Relaxed structures from a DFT study of CO2 adsorbed on Rh(111) precovered with 11.9 F per nm²

They can include metastable forms and reference structures, such as a clean host or a free molecule. Learned potentials proposed many of the starting structures, and made any amorphous part.

A slab (CF12O2Rh64), relaxed in rev-vdW-DF2 with the first 32 atoms held:
79
Lattice="10.7803 0 0 -5.3901 9.336 0 0 0 25" pbc="T T F"
Rh 0 1.556 6
Rh 2.695 1.556 6
Rh 5.39 1.556 6
Rh 8.085 1.556 6
Rh -1.347 3.89 6
Rh 1.347 3.89 6
Rh 4.043 3.89 6
Rh 6.738 3.89 6
Rh -2.695 6.224 6
Rh 0 6.224 6
Rh 2.695 6.224 6
Rh 5.39 6.224 6
Rh -4.043 8.558 6
Rh -1.348 8.558 6
Rh 1.348 8.558 6
Rh 4.043 8.558 6
Rh 1.347 0.778 8.2
Rh 4.043 0.778 8.2
Rh 6.738 0.778 8.2
Rh 9.433 0.778 8.2
Rh 0 3.112 8.2
Rh 2.695 3.112 8.2
Rh 5.39 3.112 8.2
Rh 8.085 3.112 8.2
Rh -1.347 5.446 8.2
Rh 1.347 5.446 8.2
Rh 4.043 5.446 8.2
Rh 6.738 5.446 8.2
Rh -2.695 7.78 8.2
Rh 0 7.78 8.2
Rh 2.695 7.78 8.2
Rh 5.39 7.78 8.2
Rh 5.385 0 10.341
Rh 1.344 2.337 10.412
Rh 4.05 2.329 10.399
Rh 6.734 2.328 10.414
Rh 9.418 2.324 10.398
Rh -0.016 4.691 10.377
Rh 2.707 4.693 10.378
Rh 5.401 4.669 10.398
Rh 8.074 4.671 10.397
Rh -4.037 6.998 10.399
Rh -1.345 7.007 10.419
Rh 1.34 7.019 10.36
Rh 4.046 7.01 10.39
Rh -2.688 9.324 10.399
Rh 2.676 9.328 10.361
Rh 5.373 9.322 10.4
Rh 2.653 1.606 12.55
Rh 5.378 1.597 12.537
Rh 8.097 1.587 12.527
Rh -1.353 3.887 12.527
Rh 1.357 3.907 12.499
Rh 4.045 3.902 12.528
Rh 6.737 3.896 12.548
Rh -2.703 6.215 12.549
Rh -0.018 6.178 12.544
Rh 2.735 6.216 12.51
Rh -4.047 8.545 12.528
Rh -1.385 8.539 12.544
Rh 4.056 8.51 12.539
Rh 1.336 8.558 12.499
Rh 0.038 1.587 12.553
Rh 5.411 6.209 12.573
F 3.959 0.819 14.067
F 9.497 0.817 14.06
F 6.747 0.88 14.072
F 1.176 5.231 14.111
F 2.983 7.542 14.144
F -0.084 7.722 14.077
F 1.339 2.059 14.175
F -1.238 3.753 14.416
F 3.852 3.843 14.428
F -4.085 8.646 14.43
F 6.699 3.768 14.451
F -2.605 6.277 14.452
O 5.302 6.246 14.752
C 5.909 5.92 15.716
O 6.415 5.648 16.717

A slab (CF12O2Rh64), relaxed in rev-vdW-DF2 with the first 32 atoms held:
79
Lattice="10.7803 0 0 -5.3901 9.336 0 0 0 25" pbc="T T F"
Rh 0 1.556 6
Rh 2.695 1.556 6
Rh 5.39 1.556 6
Rh 8.085 1.556 6
Rh -1.347 3.89 6
Rh 1.347 3.89 6
Rh 4.043 3.89 6
Rh 6.738 3.89 6
Rh -2.695 6.224 6
Rh 0 6.224 6
Rh 2.695 6.224 6
Rh 5.39 6.224 6
Rh -4.043 8.558 6
Rh -1.348 8.558 6
Rh 1.348 8.558 6
Rh 4.043 8.558 6
Rh 1.347 0.778 8.2
Rh 4.043 0.778 8.2
Rh 6.738 0.778 8.2
Rh 9.433 0.778 8.2
Rh 0 3.112 8.2
Rh 2.695 3.112 8.2
Rh 5.39 3.112 8.2
Rh 8.085 3.112 8.2
Rh -1.347 5.446 8.2
Rh 1.347 5.446 8.2
Rh 4.043 5.446 8.2
Rh 6.738 5.446 8.2
Rh -2.695 7.78 8.2
Rh 0 7.78 8.2
Rh 2.695 7.78 8.2
Rh 5.39 7.78 8.2
Rh -1.354 7.008 10.346
Rh -1.347 2.332 10.412
Rh 1.374 2.336 10.38
Rh 4.046 2.334 10.399
Rh 6.716 2.33 10.399
Rh -2.702 4.684 10.4
Rh -0.004 4.681 10.4
Rh 2.698 4.679 10.396
Rh 5.388 4.676 10.396
Rh -4.041 7.006 10.416
Rh 1.339 7.006 10.41
Rh 4.038 6.993 10.4
Rh -2.689 9.328 10.356
Rh -0.017 9.331 10.36
Rh 2.677 9.329 10.398
Rh 5.397 9.312 10.378
Rh 0.015 1.554 12.491
Rh 2.7 1.601 12.523
Rh 5.364 1.601 12.541
Rh 1.357 3.893 12.529
Rh 6.727 3.894 12.526
Rh -2.729 6.205 12.54
Rh 0.023 6.204 12.53
Rh 2.696 6.221 12.544
Rh 5.381 6.22 12.55
Rh 1.374 8.55 12.528
Rh -4.094 8.559 12.543
Rh -1.359 8.561 12.498
Rh 4.035 8.554 12.53
Rh 8.133 1.568 12.551
Rh -1.322 3.833 12.554
Rh 4.039 3.921 12.578
F 1.134 0.793 14.1
F 6.793 0.836 14.059
F 4.002 1.126 14.137
F -1.37 5.356 14.065
F -2.797 7.737 14.079
F 0.099 7.732 14.077
F 9.186 2.471 14.173
F 1.196 3.777 14.43
F 6.789 3.825 14.428
F 2.567 6.269 14.447
F 3.994 8.754 14.418
F 5.469 6.285 14.453
O 4.006 3.809 14.757
C 4.014 4.503 15.718
O 4.021 5.081 16.716

A slab (CF12O2Rh64), relaxed in rev-vdW-DF2 with the first 32 atoms held:
79
Lattice="10.7803 0 0 -5.3901 9.336 0 0 0 25" pbc="T T F"
Rh 0 1.556 6
Rh 2.695 1.556 6
Rh 5.39 1.556 6
Rh 8.085 1.556 6
Rh -1.347 3.89 6
Rh 1.347 3.89 6
Rh 4.043 3.89 6
Rh 6.738 3.89 6
Rh -2.695 6.224 6
Rh 0 6.224 6
Rh 2.695 6.224 6
Rh 5.39 6.224 6
Rh -4.043 8.558 6
Rh -1.348 8.558 6
Rh 1.348 8.558 6
Rh 4.043 8.558 6
Rh 1.347 0.778 8.2
Rh 4.043 0.778 8.2
Rh 6.738 0.778 8.2
Rh 9.433 0.778 8.2
Rh 0 3.112 8.2
Rh 2.695 3.112 8.2
Rh 5.39 3.112 8.2
Rh 8.085 3.112 8.2
Rh -1.347 5.446 8.2
Rh 1.347 5.446 8.2
Rh 4.043 5.446 8.2
Rh 6.738 5.446 8.2
Rh -2.695 7.78 8.2
Rh 0 7.78 8.2
Rh 2.695 7.78 8.2
Rh 5.39 7.78 8.2
Rh 5.386 0.005 10.344
Rh 2.696 0.004 10.413
Rh 8.078 0.004 10.411
Rh 1.358 2.318 10.39
Rh 4.051 2.326 10.358
Rh 6.722 2.326 10.36
Rh 9.416 2.318 10.39
Rh 0 4.665 10.412
Rh 2.717 4.663 10.394
Rh 5.388 4.664 10.405
Rh 8.061 4.662 10.393
Rh -4.048 7.009 10.396
Rh -1.353 7.018 10.392
Rh 1.351 7.018 10.391
Rh 4.046 7.01 10.397
Rh 5.388 9.327 10.4
Rh 2.653 1.546 12.538
Rh 8.116 1.546 12.531
Rh -0.003 1.55 12.527
Rh 5.384 1.555 12.5
Rh -1.324 3.906 12.531
Rh 1.325 3.908 12.524
Rh 4.054 3.933 12.539
Rh 6.724 3.931 12.535
Rh -2.703 6.226 12.525
Rh 0.004 6.188 12.534
Rh 2.705 6.23 12.527
Rh -1.376 8.534 12.533
Rh 1.373 8.538 12.53
Rh -4.049 8.553 12.549
Rh 4.047 8.555 12.545
Rh 5.39 6.253 12.578
F 3.942 0.732 14.078
F 6.83 0.732 14.081
F 2.586 3.149 14.074
F 8.18 3.161 14.07
F 5.389 3.471 14.14
F -0.009 4.676 14.147
F -0.017 7.67 14.072
F -0.013 1.745 14.415
F -2.584 6.127 14.426
F 2.558 6.128 14.427
F 3.925 8.609 14.449
F -3.948 8.606 14.453
O 5.377 6.146 14.757
C 5.376 6.841 15.717
O 5.374 7.42 16.716

A slab (CF12O2Rh64), relaxed in rev-vdW-DF2 with the first 32 atoms held:
79
Lattice="10.7803 0 0 -5.3901 9.336 0 0 0 25" pbc="T T F"
Rh 0 1.556 6
Rh 2.695 1.556 6
Rh 5.39 1.556 6
Rh 8.085 1.556 6
Rh -1.347 3.89 6
Rh 1.347 3.89 6
Rh 4.043 3.89 6
Rh 6.738 3.89 6
Rh -2.695 6.224 6
Rh 0 6.224 6
Rh 2.695 6.224 6
Rh 5.39 6.224 6
Rh -4.043 8.558 6
Rh -1.348 8.558 6
Rh 1.348 8.558 6
Rh 4.043 8.558 6
Rh 1.347 0.778 8.2
Rh 4.043 0.778 8.2
Rh 6.738 0.778 8.2
Rh 9.433 0.778 8.2
Rh 0 3.112 8.2
Rh 2.695 3.112 8.2
Rh 5.39 3.112 8.2
Rh 8.085 3.112 8.2
Rh -1.347 5.446 8.2
Rh 1.347 5.446 8.2
Rh 4.043 5.446 8.2
Rh 6.738 5.446 8.2
Rh -2.695 7.78 8.2
Rh 0 7.78 8.2
Rh 2.695 7.78 8.2
Rh 5.39 7.78 8.2
Rh -0.002 0.004 10.341
Rh -1.334 2.333 10.4
Rh 1.344 2.329 10.42
Rh 4.014 2.336 10.377
Rh 6.733 2.335 10.413
Rh -2.691 4.689 10.401
Rh 0.006 4.665 10.399
Rh 2.687 4.676 10.397
Rh 5.392 4.685 10.399
Rh -4.045 7.021 10.36
Rh -1.353 6.994 10.39
Rh 1.352 6.992 10.397
Rh 4.046 7.008 10.414
Rh -2.714 9.333 10.361
Rh -0.016 9.312 10.378
Rh 2.703 9.332 10.399
Rh 5.379 1.538 12.499
Rh -0.002 1.598 12.546
Rh 2.727 1.594 12.546
Rh -1.338 3.9 12.53
Rh 1.351 3.9 12.55
Rh 4.043 3.897 12.527
Rh -2.645 6.236 12.54
Rh 2.689 6.221 12.548
Rh 5.37 6.198 12.527
Rh -1.321 8.526 12.51
Rh 1.339 8.549 12.528
Rh 4.001 8.547 12.537
Rh -4.048 8.567 12.499
Rh 8.019 1.567 12.551
Rh 6.73 3.841 12.554
Rh 0.023 6.213 12.573
F 9.358 0.829 14.066
F 1.358 0.879 14.077
F 4.145 1.045 14.114
F 6.738 5.373 14.06
F -2.335 7.649 14.146
F 5.31 7.723 14.072
F 6.981 2.483 14.176
F -1.442 3.887 14.431
F 4.218 3.866 14.416
F 1.289 8.747 14.428
F 1.347 3.786 14.453
F 2.786 6.321 14.451
O -0.057 6.292 14.752
C 0.539 5.944 15.717
O 1.034 5.654 16.718

A slab (CF12O2Rh64), relaxed in rev-vdW-DF2 with the first 32 atoms held:
79
Lattice="10.7803 0 0 -5.3901 9.336 0 0 0 25" pbc="T T F"
Rh 0 1.556 6
Rh 2.695 1.556 6
Rh 5.39 1.556 6
Rh 8.085 1.556 6
Rh -1.347 3.89 6
Rh 1.347 3.89 6
Rh 4.043 3.89 6
Rh 6.738 3.89 6
Rh -2.695 6.224 6
Rh 0 6.224 6
Rh 2.695 6.224 6
Rh 5.39 6.224 6
Rh -4.043 8.558 6
Rh -1.348 8.558 6
Rh 1.348 8.558 6
Rh 4.043 8.558 6
Rh 1.347 0.778 8.2
Rh 4.043 0.778 8.2
Rh 6.738 0.778 8.2
Rh 9.433 0.778 8.2
Rh 0 3.112 8.2
Rh 2.695 3.112 8.2
Rh 5.39 3.112 8.2
Rh 8.085 3.112 8.2
Rh -1.347 5.446 8.2
Rh 1.347 5.446 8.2
Rh 4.043 5.446 8.2
Rh 6.738 5.446 8.2
Rh -2.695 7.78 8.2
Rh 0 7.78 8.2
Rh 2.695 7.78 8.2
Rh 5.39 7.78 8.2
Rh 1.34 2.332 10.335
Rh 4.034 2.328 10.339
Rh 0.005 9.332 10.339
Rh 2.698 0.021 10.36
Rh 10.758 0.017 10.378
Rh 6.717 2.32 10.376
Rh 9.419 2.325 10.437
Rh -0.005 4.68 10.436
Rh 2.692 4.655 10.412
Rh 5.382 4.654 10.387
Rh 8.073 4.654 10.395
Rh -4.03 7.022 10.383
Rh -1.369 7.013 10.418
Rh 1.342 7.006 10.426
Rh 4.048 6.998 10.396
Rh 2.679 9.328 10.423
Rh 5.373 1.535 12.484
Rh 2.692 1.558 12.465
Rh -1.367 3.906 12.502
Rh 1.361 3.906 12.533
Rh 4.074 3.918 12.545
Rh 6.702 3.908 12.525
Rh 2.738 6.207 12.543
Rh 5.396 6.256 12.516
Rh 4.064 8.53 12.536
Rh -4.032 8.57 12.509
Rh -1.353 8.587 12.519
Rh -0.002 1.5 12.561
Rh 8.093 1.51 12.572
Rh 0.044 6.244 12.566
Rh -2.76 6.323 12.594
Rh 1.394 8.527 12.601
F 4.342 0.618 14.111
F 0.021 3.087 14.076
F 2.676 3.079 14.063
F 8.057 3.102 14.072
F -1.407 5.543 14.071
F 1.138 0.464 14.153
F 7.191 0.55 14.177
F 5.375 3.66 14.169
F 6.553 6.247 14.219
F 0.461 7.484 14.183
F 2.807 5.999 14.435
F 4.168 8.495 14.434
O -2.389 7.948 15.639
C -3.294 8.019 16.381
O -4.189 8.09 17.125
